Relaxed surfaces of TaNi4Be (P4/nmm)

Miller indices refer to the conventional cell with roughly a = 3.6 Å, c = 10.1 Å. A slab's termination, or an adsorbate's site, needn't be the most stable one. Unless it was free, the lattice is the bulk crystal's, which may come from another functional.

A (113) slab (8 Be, 32 Ni and 8 Ta atoms), relaxed in RPBE:
48
Lattice="5.1763 0 0 2.5881 12.9025 0 0 0 21.5064" pbc="T T F"
Ni 1.269 3.728 7.473
Ni 3.907 3.728 7.473
Ni 5.176 5.986 7.488
Be 5.176 1.722 7.652
Be 2.588 1.815 7.676
Ta 2.588 5.994 7.676
Ni 3.924 8.282 7.715
Ni 6.428 8.282 7.715
Ni 5.176 10.579 7.775
Ta 2.588 10.52 7.866
Ni 3.926 12.806 7.889
Ni 6.426 12.806 7.889
Ni 1.298 2.12 9.495
Ni 3.878 2.12 9.495
Ta 5.176 4.456 9.516
Ni 2.588 4.368 9.577
Be 2.588 0.181 9.689
Be 5.176 0.255 9.652
Ni 3.871 6.689 9.754
Ni 6.481 6.689 9.754
Ta 5.176 9 9.78
Ni 2.588 8.993 9.88
Ni 3.864 11.237 9.975
Ni 6.489 11.237 9.975
Ni 1.275 0.551 11.532
Ni 3.901 0.551 11.532
Ni 5.176 2.795 11.627
Ta 2.588 2.787 11.727
Ni 1.283 5.099 11.752
Ni 3.893 5.099 11.752
Be 5.176 11.607 11.817
Ni 5.176 7.42 11.93
Be 2.588 11.533 11.854
Ta 2.588 7.332 11.99
Ni 3.886 9.668 12.011
Ni 6.466 9.668 12.011
Ta 5.176 1.267 13.64
Ni 3.926 11.884 13.618
Ni 6.427 11.884 13.618
Ni 2.588 1.209 13.732
Ni 1.336 3.506 13.791
Ni 3.84 3.506 13.791
Ta 5.176 5.794 13.83
Be 5.176 9.972 13.83
Be 2.588 10.066 13.855
Ni 2.588 5.802 14.019
Ni 3.857 8.059 14.033
Ni 6.495 8.06 14.033

A (113) slab with H added as an adsorbate (8 Be, 1 H, 32 Ni and 8 Ta atoms), relaxed in RPBE with the first 24 atoms held:
49
Lattice="5.1763 0 0 2.5881 12.9025 0 0 0 21.5064" pbc="T T F"
Ni 1.269 3.728 6.223
Ni 3.907 3.728 6.223
Ni 5.176 5.986 6.238
Be 5.176 1.722 6.402
Be 2.588 1.815 6.426
Ta 2.588 5.994 6.426
Ni 3.924 8.282 6.465
Ni 6.428 8.282 6.465
Ni 5.176 10.579 6.525
Ta 2.588 10.52 6.616
Ni 3.926 12.806 6.639
Ni 6.426 12.806 6.639
Ni 1.298 2.12 8.245
Ni 3.878 2.12 8.245
Ni 2.588 4.368 8.327
Ta 5.176 4.456 8.266
Be 2.588 0.181 8.439
Be 5.176 0.255 8.402
Ni 3.871 6.689 8.504
Ni 6.481 6.689 8.504
Ta 5.176 9 8.53
Ni 2.588 8.993 8.63
Ni 3.864 11.237 8.725
Ni 6.489 11.237 8.725
Ni 1.279 0.544 10.291
Ni 3.898 0.544 10.291
Ni 5.177 2.794 10.374
Ta 2.589 2.792 10.474
Ni 1.284 5.101 10.505
Ni 3.894 5.102 10.505
Be 2.589 11.529 10.615
Be 5.177 11.608 10.556
Ta 2.589 7.334 10.739
Ni 5.178 7.415 10.677
Ni 3.893 9.668 10.765
Ni 6.462 9.667 10.765
Ta 5.176 1.288 12.385
Ni 3.927 11.894 12.398
Ni 6.427 11.893 12.399
Ni 2.588 1.229 12.466
Ni 1.337 3.512 12.545
Ni 3.839 3.512 12.545
Ta 5.177 5.787 12.584
Be 2.589 10.045 12.579
Be 5.177 9.981 12.607
Ni 2.589 5.804 12.768
Ni 3.858 8.054 12.782
Ni 6.497 8.054 12.782
H 5.176 11.409 13.447

A (113) slab with H added as an adsorbate (8 Be, 1 H, 32 Ni and 8 Ta atoms), relaxed in RPBE with the first 24 atoms held:
49
Lattice="5.1763 0 0 2.5881 12.9025 0 0 0 21.5064" pbc="T T F"
Ni 1.269 3.728 6.223
Ni 3.907 3.728 6.223
Ni 5.176 5.986 6.238
Be 5.176 1.722 6.402
Be 2.588 1.815 6.426
Ta 2.588 5.994 6.426
Ni 3.924 8.282 6.465
Ni 6.428 8.282 6.465
Ni 5.176 10.579 6.525
Ta 2.588 10.52 6.616
Ni 3.926 12.806 6.639
Ni 6.426 12.806 6.639
Ni 1.298 2.12 8.245
Ni 3.878 2.12 8.245
Ni 2.588 4.368 8.327
Ta 5.176 4.456 8.266
Be 2.588 0.181 8.439
Be 5.176 0.255 8.402
Ni 3.871 6.689 8.504
Ni 6.481 6.689 8.504
Ta 5.176 9 8.53
Ni 2.588 8.993 8.63
Ni 3.864 11.237 8.725
Ni 6.489 11.237 8.725
Ni 1.277 0.54 10.296
Ni 3.902 0.54 10.297
Ni 5.177 2.801 10.368
Ta 2.589 2.787 10.476
Ni 1.286 5.101 10.5
Ni 3.893 5.102 10.5
Be 2.589 11.525 10.59
Be 5.178 11.61 10.605
Ta 2.59 7.341 10.739
Ni 5.178 7.42 10.679
Ni 3.885 9.674 10.768
Ni 6.47 9.673 10.769
Ta 5.177 1.285 12.404
Ni 3.893 11.856 12.409
Ni 6.464 11.856 12.41
Ni 2.588 1.225 12.459
Ni 1.338 3.506 12.544
Ni 3.841 3.505 12.544
Ta 5.178 5.781 12.578
Be 2.59 10.015 12.61
Be 5.178 9.954 12.571
Ni 2.59 5.801 12.761
Ni 3.859 8.045 12.784
Ni 6.497 8.044 12.784
H 2.591 12.366 13.416

A (113) slab with H added as an adsorbate (8 Be, 1 H, 32 Ni and 8 Ta atoms), relaxed in RPBE with the first 24 atoms held:
49
Lattice="5.1763 0 0 2.5881 12.9025 0 0 0 21.5064" pbc="T T F"
Ni 1.269 3.728 6.223
Ni 3.907 3.728 6.223
Ni 5.176 5.986 6.238
Be 5.176 1.722 6.402
Be 2.588 1.815 6.426
Ta 2.588 5.994 6.426
Ni 3.924 8.282 6.465
Ni 6.428 8.282 6.465
Ni 5.176 10.579 6.525
Ta 2.588 10.52 6.616
Ni 3.926 12.806 6.639
Ni 6.426 12.806 6.639
Ni 1.298 2.12 8.245
Ni 3.878 2.12 8.245
Ni 2.588 4.368 8.327
Ta 5.176 4.456 8.266
Be 2.588 0.181 8.439
Be 5.176 0.255 8.402
Ni 3.871 6.689 8.504
Ni 6.481 6.689 8.504
Ta 5.176 9 8.53
Ni 2.588 8.993 8.63
Ni 3.864 11.237 8.725
Ni 6.489 11.237 8.725
Ni 1.288 0.545 10.296
Ni 3.909 0.548 10.275
Ni 5.175 2.792 10.373
Ta 2.585 2.787 10.478
Ni 1.283 5.095 10.504
Ni 3.893 5.098 10.504
Be 2.588 11.536 10.606
Be 5.179 11.608 10.564
Ta 2.587 7.334 10.741
Ni 5.179 7.423 10.685
Ni 3.882 9.662 10.761
Ni 6.463 9.689 10.786
Ta 5.177 1.259 12.392
Ni 3.918 11.839 12.361
Ni 6.431 11.838 12.401
Ni 2.57 1.164 12.491
Ni 1.337 3.484 12.546
Ni 3.843 3.502 12.539
Ta 5.181 5.776 12.58
Be 5.165 9.93 12.587
Be 2.594 10.023 12.609
Ni 2.591 5.797 12.765
Ni 3.858 8.038 12.789
Ni 6.496 8.037 12.794
H 3.705 0.241 13.467

A (113) slab with N added as an adsorbate (8 Be, 1 N, 32 Ni and 8 Ta atoms), relaxed in RPBE with the first 24 atoms held:
49
Lattice="5.1763 0 0 2.5881 12.9025 0 0 0 21.5064" pbc="T T F"
Ni 1.269 3.728 6.223
Ni 3.907 3.728 6.223
Ni 5.176 5.986 6.238
Be 5.176 1.722 6.402
Be 2.588 1.815 6.426
Ta 2.588 5.994 6.426
Ni 3.924 8.282 6.465
Ni 6.428 8.282 6.465
Ni 5.176 10.579 6.525
Ta 2.588 10.52 6.616
Ni 3.926 12.806 6.639
Ni 6.426 12.806 6.639
Ni 1.298 2.12 8.245
Ni 3.878 2.12 8.245
Ni 2.588 4.368 8.327
Ta 5.176 4.456 8.266
Be 2.588 0.181 8.439
Be 5.176 0.255 8.402
Ni 3.871 6.689 8.504
Ni 6.481 6.689 8.504
Ta 5.176 9 8.53
Ni 2.588 8.993 8.63
Ni 3.864 11.237 8.725
Ni 6.489 11.237 8.725
Ni 1.277 0.536 10.295
Ni 3.903 0.557 10.263
Ni 5.177 2.791 10.376
Ta 2.586 2.79 10.47
Ni 1.284 5.092 10.495
Ni 3.891 5.087 10.487
Be 2.591 11.532 10.587
Be 5.174 11.609 10.553
Ta 2.593 7.325 10.733
Ni 5.175 7.404 10.672
Ni 3.898 9.664 10.794
Ni 6.471 9.655 10.774
Ni 6.446 11.955 12.317
Ta 5.178 1.275 12.376
Ni 3.917 11.854 12.401
Ni 2.581 1.215 12.459
Ni 1.333 3.493 12.538
Ni 3.832 3.489 12.539
Ta 5.154 5.771 12.577
Ni 2.585 5.766 12.743
Be 5.389 9.952 12.717
Ni 6.487 7.945 12.775
Ni 3.841 8.041 12.823
Be 2.385 10.067 12.763
N 3.893 10.019 13.129

A (113) slab with N added as an adsorbate (8 Be, 1 N, 32 Ni and 8 Ta atoms), relaxed in RPBE with the first 24 atoms held:
49
Lattice="5.1763 0 0 2.5881 12.9025 0 0 0 21.5064" pbc="T T F"
Ni 1.269 3.728 6.223
Ni 3.907 3.728 6.223
Ni 5.176 5.986 6.238
Be 5.176 1.722 6.402
Be 2.588 1.815 6.426
Ta 2.588 5.994 6.426
Ni 3.924 8.282 6.465
Ni 6.428 8.282 6.465
Ni 5.176 10.579 6.525
Ta 2.588 10.52 6.616
Ni 3.926 12.806 6.639
Ni 6.426 12.806 6.639
Ni 1.298 2.12 8.245
Ni 3.878 2.12 8.245
Ni 2.588 4.368 8.327
Ta 5.176 4.456 8.266
Be 2.588 0.181 8.439
Be 5.176 0.255 8.402
Ni 3.871 6.689 8.504
Ni 6.481 6.689 8.504
Ta 5.176 9 8.53
Ni 2.588 8.993 8.63
Ni 3.864 11.237 8.725
Ni 6.489 11.237 8.725
Ni 1.315 0.541 10.274
Ni 3.92 0.557 10.287
Ni 5.165 2.795 10.376
Ta 2.565 2.794 10.467
Ni 1.261 5.109 10.492
Ni 3.872 5.079 10.533
Be 5.186 11.607 10.547
Be 2.598 11.54 10.59
Ta 2.58 7.339 10.733
Ni 5.168 7.435 10.673
Ni 3.883 9.671 10.753
Ni 6.467 9.674 10.756
Ni 3.945 11.849 12.348
Ni 6.443 11.836 12.343
Ta 5.206 1.238 12.472
Ni 1.258 3.574 12.498
Ni 2.563 1.179 12.576
Ta 5.149 5.833 12.582
Be 5.172 9.947 12.568
Be 2.591 10.047 12.593
Ni 3.773 3.591 12.672
Ni 2.556 5.841 12.753
Ni 3.848 8.072 12.781
Ni 6.487 8.072 12.782
N 3.873 2.02 13.626
